Relaxed crystal structures

NaAg(CN)2 (P63/mmc), relaxed in r2SCAN:
{"group": "P6_3/mmc", "cell": {"a": 3.619, "c": 18.21}, "sites": [["Na", "2a", 0, 0, 0], ["Ag", "2c", "1/3", "2/3", 0.25], ["N", "4f", "1/3", "2/3", 0.0745], ["C", "4f", "1/3", "2/3", 0.1383]]}

NaCu(CN)2 (P63/mmc), relaxed in r2SCAN:
{"group": "P6_3/mmc", "cell": {"a": 3.608, "c": 17.453}, "sites": [["Na", "2a", 0, 0, 0], ["Cu", "2c", "1/3", "2/3", 0.25], ["N", "4f", "1/3", "2/3", 0.0781], ["C", "4f", "1/3", "2/3", 0.1447]]}

NaCN (R3m), relaxed in r2SCAN:
{"group": "R3m", "cell": {"a": 5.179, "c": 6.07}, "sites": [["Na", "3a", 0, 0, 0], ["N", "3a", 0, 0, 0.3912], ["C", "3a", 0, 0, 0.5836]]}

CuCN (P63mc), relaxed in r2SCAN:
{"group": "P6_3mc", "cell": {"a": 3.16, "c": 8.183}, "sites": [["Cu", "2b", "1/3", "2/3", 0], ["N", "2b", "1/3", "2/3", 0.2283], ["C", "2b", "1/3", "2/3", 0.372]]}

CuCN (P63mc), relaxed in r2SCAN:
{"group": "P6_3mc", "cell": {"a": 3.276, "c": 8.001}, "sites": [["Cu", "2b", "1/3", "2/3", 0], ["C", "2b", "1/3", "2/3", 0.2282], ["N", "2b", "1/3", "2/3", 0.3764]]}

LiCN (P63mc), relaxed in r2SCAN:
{"group": "P6_3mc", "cell": {"a": 3.5, "c": 8.037}, "sites": [["Li", "2b", "1/3", "2/3", 0], ["C", "2b", "1/3", "2/3", 0.2659], ["N", "2b", "1/3", "2/3", 0.4114]]}

LiCN (P63mc), relaxed in r2SCAN:
{"group": "P6_3mc", "cell": {"a": 3.613, "c": 8.171}, "sites": [["Li", "2b", "1/3", "2/3", 0], ["N", "2b", "1/3", "2/3", 0.2395], ["C", "2b", "1/3", "2/3", 0.3814]]}

ZnNi(CN)2 (P3m1), relaxed in r2SCAN:
{"group": "P3m1", "cell": {"a": 3.256, "c": 7.74}, "sites": [["Ni", "1b", "1/3", "2/3", 0], ["C", "1b", "1/3", "2/3", 0.2229], ["N", "1b", "1/3", "2/3", 0.3834], ["Zn", "1c", "2/3", "1/3", 0.4885], ["N", "1c", "2/3", "1/3", 0.7309], ["C", "1c", "2/3", "1/3", 0.8854]]}

CuCN (P63mc), relaxed in HSE06:
{"group": "P6_3mc", "cell": {"a": 3.248, "c": 8.247}, "sites": [["Cu", "2b", "1/3", "2/3", 0], ["N", "2b", "1/3", "2/3", 0.2311], ["C", "2b", "1/3", "2/3", 0.3722]]}

NaCu(CN)2 (P3m1), relaxed in r2SCAN:
{"group": "P3m1", "cell": {"a": 3.442, "c": 7.99}, "sites": [["Na", "1a", 0, 0, 0], ["N", "1b", "1/3", "2/3", 0.1648], ["C", "1b", "1/3", "2/3", 0.3104], ["Cu", "1b", "1/3", "2/3", 0.5467], ["C", "1c", "2/3", "1/3", 0.6558], ["N", "1c", "2/3", "1/3", 0.8036]]}
